Relaxed structures from a DFT study of benzaldehyde adsorbed on amorphous SiO2 with 4.1 F per nm²

They can include metastable forms and reference structures, such as a clean host or a free molecule. Learned potentials proposed many of the starting structures, and made any amorphous part.

A slab (C7F6H12O55Si29), relaxed in r2SCAN+rVV10 with the first 34 atoms held:
109
Lattice="12.0481 0 0 -0.1842 12.0409 0 0 0 31" pbc="T T F"
H 6.495 8.504 5
H 1.397 2.37 5.221
H 5.891 4.253 5.189
H 11.44 11.547 5.236
O 0.269 11.591 5.618
O 0.771 2.226 5.933
O 8.161 3.645 6.092
H 10.633 4.226 6.212
Si 6.606 3.958 6.436
Si 6.571 8.685 6.449
Si 0.771 0.764 6.654
O 7.192 10.182 6.744
H 2.94 4.14 6.884
Si 9.444 3.98 7.027
O 5.941 2.668 7.147
O 7.549 7.546 7.092
O 5.076 8.57 7.086
O 2.237 0.405 7.21
O 6.488 5.182 7.481
O 9.145 0.083 7.704
O 11.695 0.874 7.784
O 9.067 5.368 7.81
O 3.884 10.753 7.875
O 9.703 2.679 7.951
Si 7.654 6.183 7.968
Si 7.948 10.878 8
Si 3.326 0.06 8.346
Si 10.2 1.178 8.301
Si 4.285 9.267 8.312
O 8.806 9.659 8.647
O 2.967 8.441 8.835
O 6.863 11.426 9.101
O 5.329 9.28 9.562
O 2.308 11.819 9.685
Si 3.017 4.288 8.328
O 2.992 5.883 8.486
O 4.476 1.162 8.636
Si 5.366 2.511 8.671
O 4.393 3.756 8.982
O 1.807 3.563 9.13
O 7.296 6.449 9.521
Si 2.834 7.027 9.58
O 6.593 2.659 9.739
O 10.34 1.096 9.902
Si 9.17 9.47 10.223
O 1.387 6.817 10.288
O 11.695 3.328 10.502
O 10.657 9.974 10.509
Si 1.261 3.313 10.635
O 4.111 7.041 10.598
O 9.048 3.19 10.745
O 8.985 7.956 10.741
Si 7.094 11.496 10.709
Si 10.454 2.379 10.893
Si 4.962 8.404 10.922
Si 7.617 2.452 10.97
Si 7.648 7.072 10.959
Si 1.97 0.285 11.122
O 7.936 0.873 11.07
O 8.147 10.354 11.098
O 1.824 1.905 11.209
O 0.292 11.777 11.3
O 6.388 7.937 11.53
O 4.497 2.133 11.611
H 4.911 4.111 11.598
O 1.687 4.578 11.595
Si 1.164 6.116 11.739
O 5.843 11.334 11.727
Si 11.406 10.584 11.799
O 3.997 9.266 11.888
O 7.973 5.918 12.038
C 4.5 3.232 12.139
O 2.67 11.591 12.27
O 10.744 1.842 12.38
O 11.701 6.1 12.357
O 0.233 9.345 12.36
O 7.176 2.837 12.492
O 1.922 7.17 12.733
O 10.372 11.253 12.873
Si 3.336 10.286 12.963
H 4.537 5.602 13.314
Si 10.307 0.718 13.443
Si 1.138 8.464 13.372
Si 5.885 11.395 13.364
C 3.961 3.538 13.46
Si 8.543 5.671 13.514
F 9.214 4.246 13.585
H 3.269 1.546 13.848
Si 7.425 1.922 13.82
O 6.234 0.844 13.925
O 8.792 1.06 13.87
C 4.038 4.853 13.922
Si 11.294 6.485 13.897
O 9.698 6.718 13.935
O 2.282 9.47 13.901
F 7.076 10.497 13.866
O 4.509 10.802 13.936
C 3.312 2.561 14.223
O 0.07 7.792 14.405
F 7.369 5.749 14.543
F 11.218 0.87 14.716
F 11.669 5.286 14.844
F 7.333 2.866 15.066
C 3.462 5.198 15.134
C 2.729 2.91 15.428
H 3.518 6.218 15.494
C 2.801 4.227 15.88
H 2.208 2.164 16.015
H 2.335 4.498 16.82

A slab (C7F6H12O55Si29), relaxed in r2SCAN+rVV10 with the first 34 atoms held:
109
Lattice="12.0481 0 0 -0.1842 12.0409 0 0 0 31" pbc="T T F"
H 6.495 8.504 5
H 1.397 2.37 5.221
H 5.891 4.253 5.189
H 11.44 11.547 5.236
O 0.269 11.591 5.618
O 0.771 2.226 5.933
O 8.161 3.645 6.092
H 10.633 4.226 6.212
Si 6.606 3.958 6.436
Si 6.571 8.685 6.449
Si 0.771 0.764 6.654
O 7.192 10.182 6.744
H 2.94 4.14 6.884
Si 9.444 3.98 7.027
O 5.941 2.668 7.147
O 7.549 7.546 7.092
O 5.076 8.57 7.086
O 2.237 0.405 7.21
O 6.488 5.182 7.481
O 9.145 0.083 7.704
O 11.695 0.874 7.784
O 9.067 5.368 7.81
O 3.884 10.753 7.875
O 9.703 2.679 7.951
Si 7.654 6.183 7.968
Si 7.948 10.878 8
Si 3.326 0.06 8.346
Si 10.2 1.178 8.301
Si 4.285 9.267 8.312
O 8.806 9.659 8.647
O 2.967 8.441 8.835
O 6.863 11.426 9.101
O 5.329 9.28 9.562
O 2.308 11.819 9.685
Si 3.016 4.303 8.329
O 3.023 5.895 8.477
O 4.47 1.163 8.66
Si 5.358 2.514 8.66
O 4.381 3.745 8.991
O 1.801 3.599 9.139
O 7.317 6.45 9.522
Si 2.851 7.029 9.585
O 6.53 2.617 9.79
O 10.346 1.102 9.903
Si 9.184 9.478 10.22
O 1.397 6.8 10.275
O 11.728 3.293 10.532
O 10.659 10.033 10.49
O 4.121 7.045 10.605
O 9.041 3.19 10.748
Si 1.297 3.325 10.655
O 9.019 7.96 10.735
Si 7.105 11.493 10.709
Si 10.456 2.38 10.902
Si 4.967 8.41 10.935
Si 7.615 2.441 10.976
Si 7.662 7.096 10.955
Si 1.994 0.297 11.128
O 7.964 0.868 11.056
O 8.152 10.35 11.1
O 1.95 1.931 11.197
O 0.307 11.829 11.338
O 6.424 7.994 11.491
O 1.691 4.588 11.622
Si 1.165 6.126 11.738
O 5.855 11.362 11.735
O 3.966 9.316 11.823
Si 11.4 10.626 11.794
O 7.959 5.943 12.044
O 0.212 9.374 12.34
O 2.724 11.642 12.275
O 10.725 1.855 12.396
O 11.699 6.108 12.352
O 7.106 2.808 12.475
H 4.462 2.615 12.679
O 1.905 7.207 12.713
H 5.145 5.004 12.865
O 10.357 11.278 12.869
Si 3.35 10.293 12.952
C 4.015 3.255 13.429
Si 1.121 8.498 13.351
Si 5.902 11.372 13.378
Si 10.277 0.733 13.454
C 4.399 4.58 13.527
Si 8.526 5.691 13.519
F 9.186 4.257 13.567
Si 7.382 1.925 13.823
O 4.883 7.423 13.846
O 6.21 0.827 13.942
O 8.759 1.078 13.866
Si 11.286 6.506 13.887
O 9.691 6.734 13.928
O 2.26 9.511 13.875
F 7.117 10.503 13.861
O 4.53 10.767 13.935
H 2.749 1.699 14.198
C 3.041 2.74 14.284
O 0.059 7.82 14.387
C 3.807 5.398 14.495
F 7.378 5.752 14.573
C 4.154 6.819 14.604
F 11.176 0.882 14.736
F 11.66 5.317 14.848
F 7.292 2.882 15.055
C 2.442 3.551 15.239
C 2.832 4.879 15.348
H 3.67 7.346 15.456
H 1.674 3.152 15.89
H 2.374 5.527 16.088

A slab (C7F6H12O55Si29), relaxed in r2SCAN+rVV10 with the first 34 atoms held:
109
Lattice="12.0481 0 0 -0.1842 12.0409 0 0 0 31" pbc="T T F"
H 6.495 8.504 5
H 1.397 2.37 5.221
H 5.891 4.253 5.189
H 11.44 11.547 5.236
O 0.269 11.591 5.618
O 0.771 2.226 5.933
O 8.161 3.645 6.092
H 10.633 4.226 6.212
Si 6.606 3.958 6.436
Si 6.571 8.685 6.449
Si 0.771 0.764 6.654
O 7.192 10.182 6.744
H 2.94 4.14 6.884
Si 9.444 3.98 7.027
O 5.941 2.668 7.147
O 7.549 7.546 7.092
O 5.076 8.57 7.086
O 2.237 0.405 7.21
O 6.488 5.182 7.481
O 9.145 0.083 7.704
O 11.695 0.874 7.784
O 9.067 5.368 7.81
O 3.884 10.753 7.875
O 9.703 2.679 7.951
Si 7.654 6.183 7.968
Si 7.948 10.878 8
Si 3.326 0.06 8.346
Si 10.2 1.178 8.301
Si 4.285 9.267 8.312
O 8.806 9.659 8.647
O 2.967 8.441 8.835
O 6.863 11.426 9.101
O 5.329 9.28 9.562
O 2.308 11.819 9.685
Si 3.017 4.296 8.325
O 3.01 5.892 8.463
O 4.47 1.164 8.655
Si 5.359 2.517 8.668
O 4.386 3.755 8.979
O 1.799 3.585 9.127
O 7.311 6.447 9.526
Si 2.842 7.022 9.571
O 6.545 2.624 9.781
O 10.345 1.097 9.902
Si 9.173 9.476 10.223
O 1.393 6.79 10.269
O 11.708 3.314 10.518
O 10.656 9.998 10.505
Si 1.278 3.317 10.637
O 4.116 7.041 10.589
O 9.039 3.191 10.73
O 8.995 7.962 10.745
Si 7.099 11.503 10.709
Si 10.448 2.382 10.893
Si 4.963 8.4 10.919
Si 7.608 2.453 10.984
Si 7.659 7.076 10.964
Si 1.982 0.287 11.124
O 7.95 0.875 11.071
O 8.141 10.352 11.099
O 1.869 1.909 11.194
O 0.311 11.779 11.338
O 6.393 7.94 11.526
O 1.697 4.571 11.609
Si 1.181 6.113 11.733
O 5.846 11.36 11.73
Si 11.403 10.588 11.807
O 4.002 9.276 11.877
O 4.427 2.862 12.121
O 7.981 5.939 12.064
O 2.726 11.63 12.262
O 10.723 1.842 12.382
O 11.725 6.091 12.365
O 0.212 9.336 12.364
O 7.186 2.835 12.505
H 5.309 5.252 12.675
O 1.931 7.193 12.699
O 10.364 11.255 12.876
Si 3.353 10.299 12.954
C 3.83 3.058 13.16
Si 10.296 0.718 13.448
Si 1.15 8.471 13.361
Si 5.897 11.398 13.369
F 9.285 4.241 13.532
C 4.66 5.38 13.534
Si 8.597 5.66 13.516
H 3.211 2.255 13.617
Si 7.422 1.923 13.83
O 6.226 0.846 13.94
O 8.783 1.049 13.887
C 3.834 4.319 13.911
Si 11.334 6.48 13.906
O 9.74 6.719 13.94
O 2.278 9.501 13.878
F 7.098 10.504 13.857
O 4.532 10.779 13.939
H 5.302 7.373 13.996
C 4.643 6.555 14.264
O 0.11 7.786 14.414
F 7.474 5.692 14.6
F 11.216 0.876 14.713
F 11.704 5.281 14.855
C 2.979 4.454 15.008
F 7.338 2.866 15.077
H 2.334 3.626 15.287
C 3.789 6.687 15.357
C 2.948 5.641 15.725
H 3.78 7.612 15.922
H 2.278 5.75 16.569

A slab (C7F6H12O55Si29), relaxed in r2SCAN+rVV10 with the first 34 atoms held:
109
Lattice="12.0481 0 0 -0.1842 12.0409 0 0 0 31" pbc="T T F"
H 6.495 8.504 5
H 1.397 2.37 5.221
H 5.891 4.253 5.189
H 11.44 11.547 5.236
O 0.269 11.591 5.618
O 0.771 2.226 5.933
O 8.161 3.645 6.092
H 10.633 4.226 6.212
Si 6.606 3.958 6.436
Si 6.571 8.685 6.449
Si 0.771 0.764 6.654
O 7.192 10.182 6.744
H 2.94 4.14 6.884
Si 9.444 3.98 7.027
O 5.941 2.668 7.147
O 7.549 7.546 7.092
O 5.076 8.57 7.086
O 2.237 0.405 7.21
O 6.488 5.182 7.481
O 9.145 0.083 7.704
O 11.695 0.874 7.784
O 9.067 5.368 7.81
O 3.884 10.753 7.875
O 9.703 2.679 7.951
Si 7.654 6.183 7.968
Si 7.948 10.878 8
Si 3.326 0.06 8.346
Si 10.2 1.178 8.301
Si 4.285 9.267 8.312
O 8.806 9.659 8.647
O 2.967 8.441 8.835
O 6.863 11.426 9.101
O 5.329 9.28 9.562
O 2.308 11.819 9.685
Si 3.045 4.329 8.306
O 3.146 5.924 8.385
O 4.463 1.162 8.649
Si 5.339 2.512 8.639
O 4.38 3.744 8.999
O 1.816 3.657 9.106
O 7.321 6.441 9.529
Si 2.928 6.998 9.542
O 6.531 2.615 9.718
O 10.302 1.132 9.917
Si 9.167 9.512 10.249
O 1.536 6.588 10.251
O 11.718 3.29 10.364
Si 1.273 3.242 10.567
O 8.989 3.273 10.642
O 4.184 7.053 10.574
O 9.013 7.984 10.715
O 10.621 10.036 10.708
Si 7.085 11.555 10.709
Si 10.409 2.486 10.83
Si 7.577 2.519 10.925
Si 4.994 8.423 10.944
Si 7.683 7.095 10.955
Si 1.949 0.251 11.116
O 7.915 0.944 11.097
O 1.95 1.871 11.093
O 8.094 10.373 11.09
O 0.234 11.885 11.364
O 6.435 7.97 11.526
O 1.595 4.332 11.718
O 5.805 11.441 11.7
Si 1.264 6.657 11.848
H 3.639 4.587 11.942
O 4.053 9.253 11.961
Si 11.147 10.919 11.964
O 8.048 5.986 12.065
O 1.276 8.266 12.078
O 2.698 11.584 12.224
O 10.632 2.199 12.399
O 6.99 3.02 12.351
O 11.857 6.187 12.427
C 2.712 4.689 12.524
O 9.953 11.737 12.687
O 2.493 6.066 12.767
Si 3.354 10.306 12.988
O 11.768 10.048 13.164
Si 5.842 11.566 13.338
Si 10.064 1.113 13.444
Si 0.862 8.968 13.471
H 0.877 2.934 13.603
Si 8.578 5.84 13.569
O 6.049 1.056 13.818
Si 7.16 2.22 13.758
C 2.785 3.904 13.802
F 9.086 4.358 13.751
O 8.596 1.514 13.939
Si 11.409 6.554 13.945
O 9.809 6.81 13.936
F 7.129 10.83 13.865
O 4.536 10.863 13.935
O 2.238 9.654 13.972
C 1.766 3.051 14.21
H 4.705 4.745 14.288
O 0.204 7.848 14.449
C 3.913 4.073 14.603
F 7.402 6.102 14.567
F 11.007 1.099 14.701
F 6.915 3.22 14.935
F 11.71 5.367 14.926
C 1.879 2.362 15.411
H 1.083 1.698 15.722
C 4.015 3.396 15.81
C 3.001 2.535 16.211
H 4.89 3.536 16.43
H 3.085 1.999 17.149
